Relaxed surfaces of Zr7Lu8N6 (R-3m)

Miller indices refer to the conventional cell with roughly a = 3.3 Å, c = 121.1 Å. A slab's termination, or an adsorbate's site, needn't be the most stable one. Unless it was free, the lattice is the bulk crystal's, which may come from another functional.

A (0001) slab (8 Lu, 6 N and 7 Zr atoms), relaxed in r2SCAN with the first 15 atoms held:
21
Lattice="3.3271 0 0 -1.6636 2.8814 0 0 0 52.4503" pbc="T T F"
Zr 0 1.921 12.624
Lu 1.664 0.96 15.487
N 0 1.921 16.737
Lu 0 0 18.188
N 1.664 0.96 19.523
Lu 0 1.921 20.862
N 0 0 22.313
Lu 1.664 0.96 23.557
Zr 0 0 26.421
Zr 1.664 0.96 28.888
Zr 0 0 31.429
Zr 1.664 0.96 33.896
Lu 0 0 36.76
N 1.664 0.96 38.005
Lu 0 1.921 39.456
Zr 0 0 7.677
Zr 1.664 0.96 10.082
N 0 0 40.771
Lu 1.664 0.96 42.127
N 0 1.921 43.552
Lu 0 0 44.841

A (0 1 -1 26) slab (40 Lu, 30 N and 35 Zr atoms), relaxed in r2SCAN:
105
Lattice="3.3271 0 0 0 47.2174 0 0 0 26.0377" pbc="T T F"
Lu 0 15.149 7.601
Lu 0 37.171 7.721
Zr 0 18.497 7.769
N 1.664 13.685 7.878
Zr 0 40.512 7.937
Lu 0 11.915 8.025
N 1.664 35.708 8.007
N 1.664 10.327 8.105
Lu 0 8.696 8.23
N 1.664 32.35 8.233
Lu 0 33.939 8.153
Zr 1.664 46.32 8.209
Lu 0 5.468 8.341
N 1.664 6.958 8.27
Zr 1.664 21.056 8.363
N 1.664 28.978 8.4
Lu 0 30.718 8.359
Lu 0 27.49 8.477
Zr 1.664 43.085 8.587
Zr 0 1.649 8.726
Zr 0 23.721 8.848
Zr 1.664 17.142 9.994
Zr 1.664 39.134 10.138
Lu 1.664 13.761 10.185
N 0 12.149 10.294
Lu 1.664 35.787 10.314
Lu 1.664 10.44 10.445
N 0 34.175 10.422
N 0 8.784 10.485
Zr 0 44.984 10.455
N 0 5.413 10.616
Lu 1.664 7.143 10.629
N 0 30.808 10.614
Lu 1.664 32.464 10.572
Zr 0 19.733 10.675
Lu 1.664 3.823 10.756
N 0 27.444 10.75
Lu 1.664 29.168 10.76
Zr 0 41.707 10.834
Lu 1.664 25.847 10.884
Zr 1.664 0.372 11.042
Zr 1.664 22.369 11.146
Zr 0 15.647 12.443
Zr 0 37.687 12.602
Lu 0 12.221 12.658
N 1.664 10.635 12.807
Lu 0 34.238 12.781
Lu 0 8.91 12.874
N 1.664 32.654 12.935
Zr 1.664 43.481 12.868
Lu 0 5.594 13.035
N 1.664 7.253 12.953
Zr 1.664 18.264 13.019
Lu 0 30.934 13.003
N 1.664 3.874 13.102
N 1.664 29.275 13.084
N 1.664 25.893 13.23
Lu 0 27.618 13.164
Zr 1.664 40.264 13.169
Lu 0 2.289 13.257
Lu 0 24.307 13.379
Zr 0 46.058 13.436
Zr 0 20.881 13.594
Zr 1.664 14.158 14.891
Zr 1.664 36.156 14.995
Lu 1.664 10.681 15.154
Zr 0 42.039 15.204
Lu 1.664 7.359 15.278
N 0 9.084 15.288
Lu 1.664 32.705 15.282
N 0 5.72 15.424
Zr 0 16.795 15.363
Lu 1.664 29.384 15.409
N 0 31.115 15.422
Lu 1.664 4.064 15.466
N 0 2.353 15.616
Lu 1.664 26.087 15.592
N 0 27.743 15.552
Zr 0 38.761 15.583
Lu 1.664 0.741 15.723
N 0 24.379 15.744
Lu 1.664 22.767 15.853
Zr 1.664 44.611 15.899
Zr 1.664 19.385 16.044
Zr 0 12.807 17.19
Zr 0 34.879 17.312
Zr 1.664 40.661 17.451
N 1.664 7.55 17.638
Lu 0 9.038 17.561
Lu 0 5.81 17.679
Zr 1.664 15.472 17.675
Lu 0 31.059 17.697
N 1.664 4.178 17.805
Lu 0 27.832 17.808
N 1.664 29.57 17.768
Zr 1.664 37.425 17.829
Lu 0 2.589 17.885
N 1.664 26.201 17.933
N 1.664 0.819 18.031
Lu 0 24.613 18.013
Zr 0 43.233 18.1
N 1.664 22.843 18.16
Zr 0 18.03 18.269
Lu 0 46.574 18.316
Lu 0 21.379 18.437

A (0 1 -1 32) slab (40 Lu, 30 N and 35 Zr atoms), relaxed in r2SCAN:
105
Lattice="3.3271 0 0 0 50.5025 0 0 0 26.7878" pbc="T T F"
Lu 1.664 35.195 7.044
Lu 0 4.692 7.695
N 1.664 6.232 7.767
Lu 0 11.099 7.764
Lu 0 7.874 7.869
N 1.664 9.599 7.882
N 0 34.476 8.116
Zr 0 14.412 8.195
Zr 1.664 38.237 8.198
Zr 1.664 16.897 9.026
Zr 0 43.79 9.185
Lu 0 32.939 9.647
Zr 0 36.168 9.629
Lu 0 23.235 9.728
Zr 0 40.47 9.67
Zr 0 19.499 9.77
N 1.664 24.721 9.774
Lu 0 26.456 9.85
N 1.664 28.08 9.843
N 1.664 31.418 9.846
N 0 4.4 9.931
Lu 0 29.678 9.855
Lu 1.664 49.99 9.935
N 0 0.958 10.005
Lu 1.664 2.704 9.963
Zr 1.664 46.183 10.038
Lu 1.664 6.098 10.104
N 0 7.814 10.125
Lu 1.664 9.45 10.191
Zr 1.664 12.857 10.288
Zr 0 15.373 11.209
Zr 1.664 38.479 11.298
Zr 1.664 42.484 11.342
Zr 1.664 17.95 11.928
Lu 1.664 21.43 12.001
N 0 23.029 11.998
Lu 1.664 24.73 12.136
N 0 26.39 12.106
Lu 1.664 31.372 12.114
Lu 1.664 28.049 12.186
N 0 29.761 12.152
Lu 0 48.185 12.237
N 1.664 49.796 12.226
Lu 0 1.031 12.31
N 1.664 2.693 12.288
Zr 1.664 34.95 12.302
Zr 0 44.838 12.285
Lu 0 4.351 12.353
N 1.664 6.064 12.457
Lu 0 7.662 12.462
Zr 0 11.126 12.576
Zr 0 40.515 13.086
Zr 1.664 13.678 13.394
Zr 0 37.344 13.701
Zr 0 16.231 14.212
Lu 0 19.695 14.325
N 1.664 21.293 14.331
Lu 0 23.006 14.435
N 1.664 24.664 14.5
Lu 0 26.325 14.477
Zr 0 33.021 14.503
Zr 1.664 42.909 14.486
N 1.664 28.063 14.562
Lu 0 29.674 14.551
N 0 48.098 14.636
Lu 1.664 49.81 14.601
N 0 0.967 14.681
Lu 1.664 2.627 14.652
Lu 1.664 46.487 14.674
N 0 4.328 14.79
Lu 1.664 5.927 14.787
Zr 1.664 9.407 14.86
Zr 1.664 35.375 15.446
Zr 1.664 39.381 15.49
Zr 0 11.984 15.579
Zr 1.664 14.5 16.499
Lu 1.664 17.906 16.597
N 0 19.543 16.663
Lu 1.664 21.259 16.683
Zr 1.664 31.677 16.75
Lu 1.664 24.653 16.825
N 0 26.399 16.782
Lu 0 0.901 16.938
N 0 22.956 16.857
Lu 1.664 27.869 16.853
N 1.664 46.441 16.942
Lu 0 48.181 16.933
N 1.664 49.78 16.945
N 1.664 2.636 17.014
Zr 0 7.858 17.018
Lu 0 4.122 17.059
Zr 0 37.39 17.118
Lu 0 44.921 17.14
Zr 0 41.691 17.158
Zr 0 34.069 17.603
Zr 1.664 10.46 17.761
Zr 0 12.945 18.593
Zr 1.664 39.622 18.59
N 0 43.383 18.672
N 1.664 17.758 18.906
Lu 0 19.483 18.919
Lu 0 16.257 19.024
N 1.664 21.125 19.021
Lu 0 22.665 19.093
Lu 1.664 42.665 19.744

A (0 1 -1 11) slab (32 Lu, 24 N and 28 Zr atoms), relaxed in r2SCAN with the first 36 atoms held:
84
Lattice="3.3271 0 0 1.6636 41.4428 0 0 0 27.8929" pbc="T T F"
Zr 1.664 17.412 11.765
N 1.664 32.598 11.796
Lu 1.664 25.513 11.914
Zr 3.327 14.782 12.065
N 3.327 7.622 12.164
Zr 3.327 0.46 12.262
Lu 3.327 30.95 12.355
Zr 3.327 39.239 12.553
Lu 1.664 6.085 12.752
Zr 1.664 36.575 12.844
N 1.664 29.414 12.943
Zr 1.664 22.254 13.042
Lu 3.327 11.523 13.192
N 3.327 4.437 13.311
Zr 3.327 19.623 13.342
Lu 3.327 27.875 13.53
N 1.664 10.074 13.804
Lu 1.664 2.984 13.921
Lu 1.664 33.317 13.972
N 1.664 26.227 14.089
Lu 3.327 8.426 14.363
Zr 3.327 16.677 14.551
N 3.327 31.863 14.582
Lu 3.327 24.778 14.701
Zr 1.664 14.047 14.851
N 1.664 6.887 14.95
Zr 3.327 41.169 15.049
Lu 1.664 30.216 15.141
Zr 1.664 38.505 15.34
Lu 3.327 5.351 15.538
Zr 3.327 35.841 15.63
N 3.327 28.679 15.729
Zr 3.327 21.519 15.828
Lu 1.664 10.788 15.978
N 1.664 3.703 16.097
Zr 1.664 18.889 16.128
Lu 3.327 12.81 7.5
N 1.664 11.5 8.17
Lu 1.664 34.598 8.329
Lu 3.327 9.874 8.858
N 3.327 33.265 8.971
Zr 3.327 17.894 9.132
N 1.664 8.385 9.414
Zr 1.664 15.333 9.414
Lu 1.664 31.65 9.652
Zr 1.664 0.813 9.797
Zr 1.664 39.742 9.896
Lu 3.327 6.864 10.008
N 3.327 30.151 10.203
Zr 3.327 37.106 10.255
Lu 1.664 12.299 10.386
Zr 3.327 22.684 10.526
N 1.664 5.248 10.572
Zr 1.664 20.192 10.637
Lu 1.664 28.587 10.798
Lu 3.327 3.807 11
N 3.327 10.785 10.957
Lu 3.327 34.09 11.187
N 3.327 26.991 11.394
Lu 1.664 9.189 11.601
Lu 1.664 27.112 16.292
N 3.327 9.31 16.499
Lu 3.327 2.211 16.706
N 3.327 25.516 16.935
Lu 3.327 32.494 16.893
Lu 1.664 7.714 17.095
Zr 1.664 16.108 17.256
N 1.664 31.053 17.321
Zr 3.327 13.617 17.367
Lu 1.664 24.002 17.507
Zr 1.664 40.638 17.638
N 3.327 6.15 17.69
Lu 3.327 29.437 17.885
Zr 3.327 38.002 17.997
Zr 1.664 35.488 18.096
Lu 1.664 4.651 18.241
Zr 1.664 20.968 18.479
N 1.664 27.915 18.479
Zr 3.327 18.407 18.76
N 3.327 3.036 18.922
Lu 3.327 26.427 19.035
Lu 1.664 1.702 19.564
N 1.664 24.801 19.723
Lu 3.327 23.491 20.393
